Relaxed structures from a DFT study of MoOCl2 adsorbed on Mo(321)

They can include metastable forms and reference structures, such as a clean host or a free molecule. Learned potentials proposed many of the starting structures, and made any amorphous part.

A slab (Cl2Mo67O), relaxed in rev-vdW-DF2 with the first 30 atoms held:
70
Lattice="9.9571 0 0 -1.9914 11.1768 0 0 0 25" pbc="T T F"
Mo 0 0 6
Mo 7.966 1.863 6
Mo 5.974 3.726 6
Mo 3.983 5.588 6
Mo 1.991 7.451 6
Mo 0 9.314 6
Mo 2.987 0.532 6.841
Mo 0.996 2.395 6.841
Mo 8.961 4.258 6.841
Mo 6.97 6.121 6.841
Mo 4.978 7.983 6.841
Mo 2.987 9.846 6.841
Mo 5.974 1.065 7.683
Mo 3.983 2.927 7.683
Mo 1.991 4.79 7.683
Mo 0 6.653 7.683
Mo 7.966 8.516 7.683
Mo 5.974 10.379 7.683
Mo 8.961 1.597 8.525
Mo 6.97 3.46 8.525
Mo 4.978 5.322 8.525
Mo 2.987 7.185 8.525
Mo 0.996 9.048 8.525
Mo -0.996 10.911 8.525
Mo 3.983 0.266 9.366
Mo 1.991 2.129 9.366
Mo 0 3.992 9.366
Mo 7.966 5.854 9.366
Mo 5.974 7.717 9.366
Mo 3.983 9.58 9.366
Mo 6.974 0.792 10.171
Mo 4.984 2.661 10.238
Mo 3.002 4.525 10.216
Mo 1.014 6.391 10.214
Mo -0.97 8.245 10.216
Mo 6.985 10.109 10.217
Mo 0.04 1.325 11.056
Mo 7.989 3.164 11.056
Mo 6.022 5.036 11.071
Mo 4.025 6.894 11.07
Mo 2.038 8.764 11.075
Mo 0.041 10.627 11.068
Mo 4.998 0.003 11.866
Mo 3.013 1.863 11.914
Mo 1.003 3.723 11.869
Mo -0.958 5.562 11.915
Mo 7.012 7.434 11.903
Mo 5.007 9.304 11.921
Mo 7.961 0.552 12.705
Mo 5.939 2.373 12.753
Mo 3.958 4.263 12.773
Mo 2.001 6.087 12.762
Mo 0.017 7.967 12.767
Mo 8.024 9.819 12.805
Mo 0.986 1.083 13.511
Mo 6.925 4.835 13.472
Mo 4.949 6.652 13.481
Mo 2.979 8.559 13.481
Mo 1.029 10.393 13.49
Mo 8.951 2.948 13.594
Mo 0.039 5.285 14.242
Mo 7.925 7.18 14.243
Mo 4.005 1.52 14.29
Mo 1.982 3.504 14.322
Mo 6.042 9.021 14.293
Mo 3.949 10.914 14.347
Mo 8.85 0.483 14.94
O 5.38 10.373 15.665
Cl 8.44 2.609 16.07
Cl 3.202 2.713 16.299

A slab (Cl2Mo67O), relaxed in rev-vdW-DF2 with the first 30 atoms held:
70
Lattice="9.9571 0 0 -1.9914 11.1768 0 0 0 25" pbc="T T F"
Mo 0 0 6
Mo 7.966 1.863 6
Mo 5.974 3.726 6
Mo 3.983 5.588 6
Mo 1.991 7.451 6
Mo 0 9.314 6
Mo 2.987 0.532 6.841
Mo 0.996 2.395 6.841
Mo 8.961 4.258 6.841
Mo 6.97 6.121 6.841
Mo 4.978 7.983 6.841
Mo 2.987 9.846 6.841
Mo 5.974 1.065 7.683
Mo 3.983 2.927 7.683
Mo 1.991 4.79 7.683
Mo 0 6.653 7.683
Mo 7.966 8.516 7.683
Mo 5.974 10.379 7.683
Mo 8.961 1.597 8.525
Mo 6.97 3.46 8.525
Mo 4.978 5.322 8.525
Mo 2.987 7.185 8.525
Mo 0.996 9.048 8.525
Mo -0.996 10.911 8.525
Mo 3.983 0.266 9.366
Mo 1.991 2.129 9.366
Mo 0 3.992 9.366
Mo 7.966 5.854 9.366
Mo 5.974 7.717 9.366
Mo 3.983 9.58 9.366
Mo 6.994 0.801 10.203
Mo 4.991 2.655 10.21
Mo 3.013 4.504 10.195
Mo 0.996 6.384 10.199
Mo -0.981 8.241 10.22
Mo 6.999 10.116 10.224
Mo 0.053 1.298 11.07
Mo 7.999 3.169 11.065
Mo 6.008 5.043 11.071
Mo 4.025 6.905 11.071
Mo 2.031 8.751 11.06
Mo 0.046 10.602 11.098
Mo 3.013 1.847 11.912
Mo 1.007 3.679 11.894
Mo -0.987 5.588 11.894
Mo 6.992 7.452 11.877
Mo 5.042 9.315 11.882
Mo 3.026 11.155 11.913
Mo 2.008 6.029 12.666
Mo 7.999 0.532 12.767
Mo 5.995 2.379 12.752
Mo 4 4.223 12.765
Mo 0.007 7.954 12.846
Mo 8.001 9.818 12.773
Mo 0.999 1.088 13.509
Mo 8.927 2.944 13.484
Mo 6.918 4.822 13.479
Mo 4.93 6.669 13.527
Mo 3.008 8.548 13.522
Mo 0.994 10.452 13.567
Mo 3.971 1.569 14.244
Mo -0.092 5.258 14.243
Mo 5.939 9.029 14.212
Mo 4.013 10.936 14.235
Mo 2.064 3.448 14.328
Mo 7.842 7.145 14.333
O 1.194 8.605 14.579
Mo 1.884 6.691 15.035
Cl -0.608 6.634 16.288
Cl 2.629 4.777 16.386

A slab (Cl2Mo67O), relaxed in rev-vdW-DF2 with the first 30 atoms held:
70
Lattice="9.9571 0 0 -1.9914 11.1768 0 0 0 25" pbc="T T F"
Mo 0 0 6
Mo 7.966 1.863 6
Mo 5.974 3.726 6
Mo 3.983 5.588 6
Mo 1.991 7.451 6
Mo 0 9.314 6
Mo 2.987 0.532 6.841
Mo 0.996 2.395 6.841
Mo 8.961 4.258 6.841
Mo 6.97 6.121 6.841
Mo 4.978 7.983 6.841
Mo 2.987 9.846 6.841
Mo 5.974 1.065 7.683
Mo 3.983 2.927 7.683
Mo 1.991 4.79 7.683
Mo 0 6.653 7.683
Mo 7.966 8.516 7.683
Mo 5.974 10.379 7.683
Mo 8.961 1.597 8.525
Mo 6.97 3.46 8.525
Mo 4.978 5.322 8.525
Mo 2.987 7.185 8.525
Mo 0.996 9.048 8.525
Mo -0.996 10.911 8.525
Mo 3.983 0.266 9.366
Mo 1.991 2.129 9.366
Mo 0 3.992 9.366
Mo 7.966 5.854 9.366
Mo 5.974 7.717 9.366
Mo 3.983 9.58 9.366
Mo 6.99 0.804 10.214
Mo 4.989 2.653 10.218
Mo 3.007 4.516 10.219
Mo 1.009 6.381 10.19
Mo -0.979 8.247 10.215
Mo 6.986 10.113 10.204
Mo 0.035 1.315 11.07
Mo 7.994 3.186 11.09
Mo 6.017 5.03 11.094
Mo 4.029 6.89 11.065
Mo 2.03 8.751 11.06
Mo 0.043 10.618 11.052
Mo 3.012 1.844 11.918
Mo 0.996 3.722 11.867
Mo -0.951 5.571 11.891
Mo 7.026 7.433 11.891
Mo 5.021 9.316 11.895
Mo 3.017 11.138 11.904
Mo 0.011 7.963 12.743
Mo 7.99 0.52 12.763
Mo 5.99 2.312 12.763
Mo 4.006 4.17 12.807
Mo 2.014 6.111 12.751
Mo 7.989 9.852 12.756
Mo 0.962 1.058 13.461
Mo 8.93 2.998 13.495
Mo 5.006 6.788 13.52
Mo 2.967 8.511 13.547
Mo 0.974 10.394 13.477
Mo 6.892 4.763 13.578
Mo 7.967 7.18 14.19
Mo 5.971 9.061 14.241
Mo 3.953 10.852 14.242
Mo 3.97 1.502 14.301
Mo 1.945 3.407 14.298
Mo 0.046 5.316 14.324
O 4.939 5.029 14.571
Mo 3.025 5.806 14.991
Cl 3.146 2.625 16.328
Cl 1.109 6.429 16.334

A slab (Cl2Mo67O), relaxed in rev-vdW-DF2 with the first 30 atoms held:
70
Lattice="9.9571 0 0 -1.9914 11.1768 0 0 0 25" pbc="T T F"
Mo 0 0 6
Mo 7.966 1.863 6
Mo 5.974 3.726 6
Mo 3.983 5.588 6
Mo 1.991 7.451 6
Mo 0 9.314 6
Mo 2.987 0.532 6.841
Mo 0.996 2.395 6.841
Mo 8.961 4.258 6.841
Mo 6.97 6.121 6.841
Mo 4.978 7.983 6.841
Mo 2.987 9.846 6.841
Mo 5.974 1.065 7.683
Mo 3.983 2.927 7.683
Mo 1.991 4.79 7.683
Mo 0 6.653 7.683
Mo 7.966 8.516 7.683
Mo 5.974 10.379 7.683
Mo 8.961 1.597 8.525
Mo 6.97 3.46 8.525
Mo 4.978 5.322 8.525
Mo 2.987 7.185 8.525
Mo 0.996 9.048 8.525
Mo -0.996 10.911 8.525
Mo 3.983 0.266 9.366
Mo 1.991 2.129 9.366
Mo 0 3.992 9.366
Mo 7.966 5.854 9.366
Mo 5.974 7.717 9.366
Mo 3.983 9.58 9.366
Mo 6.989 0.792 10.213
Mo 4.994 2.655 10.212
Mo 3.009 4.522 10.217
Mo 1.009 6.383 10.189
Mo -0.974 8.252 10.222
Mo 6.993 10.115 10.21
Mo 0.045 1.302 11.067
Mo 8.004 3.172 11.059
Mo 6.006 5.035 11.07
Mo 4.018 6.896 11.076
Mo 2.039 8.744 11.072
Mo 0.058 10.618 11.073
Mo 3.023 1.857 11.932
Mo 1.01 3.716 11.892
Mo -0.993 5.59 11.859
Mo 7.03 7.448 11.882
Mo 5.02 9.286 11.924
Mo 3.02 11.135 11.924
Mo 6.029 2.353 12.744
Mo 1.985 6.098 12.746
Mo 0.027 7.97 12.742
Mo 7.99 0.51 12.761
Mo 4.07 4.223 12.817
Mo 7.976 9.845 12.768
Mo 0.968 1.062 13.488
Mo 8.921 2.965 13.47
Mo 6.995 4.816 13.474
Mo 5.017 6.678 13.523
Mo 0.999 10.398 13.484
Mo 2.976 8.5 13.623
Mo 7.982 7.156 14.215
Mo 5.994 9.021 14.243
Mo 3.967 10.918 14.228
Mo 4.026 1.673 14.252
Mo 1.801 3.396 14.274
Mo -0.016 5.366 14.325
O 3.736 3.738 14.91
Mo 2.999 5.727 15.005
Cl 2.448 7.844 16.003
Cl 1.054 4.487 16.452

A slab (Cl2Mo67O), relaxed in rev-vdW-DF2 with the first 30 atoms held:
70
Lattice="9.9571 0 0 -1.9914 11.1768 0 0 0 25" pbc="T T F"
Mo 0 0 6
Mo 7.966 1.863 6
Mo 5.974 3.726 6
Mo 3.983 5.588 6
Mo 1.991 7.451 6
Mo 0 9.314 6
Mo 2.987 0.532 6.841
Mo 0.996 2.395 6.841
Mo 8.961 4.258 6.841
Mo 6.97 6.121 6.841
Mo 4.978 7.983 6.841
Mo 2.987 9.846 6.841
Mo 5.974 1.065 7.683
Mo 3.983 2.927 7.683
Mo 1.991 4.79 7.683
Mo 0 6.653 7.683
Mo 7.966 8.516 7.683
Mo 5.974 10.379 7.683
Mo 8.961 1.597 8.525
Mo 6.97 3.46 8.525
Mo 4.978 5.322 8.525
Mo 2.987 7.185 8.525
Mo 0.996 9.048 8.525
Mo -0.996 10.911 8.525
Mo 3.983 0.266 9.366
Mo 1.991 2.129 9.366
Mo 0 3.992 9.366
Mo 7.966 5.854 9.366
Mo 5.974 7.717 9.366
Mo 3.983 9.58 9.366
Mo 6.992 0.799 10.224
Mo 4.999 2.656 10.224
Mo 3.005 4.514 10.217
Mo 1.015 6.378 10.211
Mo -0.992 8.246 10.175
Mo 6.984 10.106 10.228
Mo 0.046 1.313 11.064
Mo 8.001 3.177 11.073
Mo 6.015 5.032 11.073
Mo 4.03 6.898 11.062
Mo 2.034 8.76 11.065
Mo 0.032 10.632 11.054
Mo 3.016 1.853 11.903
Mo 1.023 3.712 11.917
Mo -0.989 5.593 11.883
Mo 7.004 7.437 11.889
Mo 5.017 9.315 11.896
Mo 3.023 11.139 11.934
Mo -0.005 7.986 12.688
Mo 7.953 9.845 12.732
Mo 7.977 0.572 12.796
Mo 5.986 2.372 12.778
Mo 4.008 4.246 12.778
Mo 2.025 6.075 12.806
Mo 0.984 1.071 13.488
Mo 8.924 2.96 13.456
Mo 6.98 4.826 13.498
Mo 5.012 6.66 13.49
Mo 3.001 8.431 13.52
Mo 0.943 10.46 13.57
Mo 5.944 9.055 14.201
Mo 3.906 10.838 14.248
Mo 3.928 1.666 14.251
Mo 1.987 3.383 14.305
Mo 0.033 5.423 14.352
Mo 8.032 7.181 14.368
Mo 0.77 7.854 14.947
O 2.144 9.534 15.049
Cl 1.013 4.316 16.344
Cl -1.242 8.409 16.403
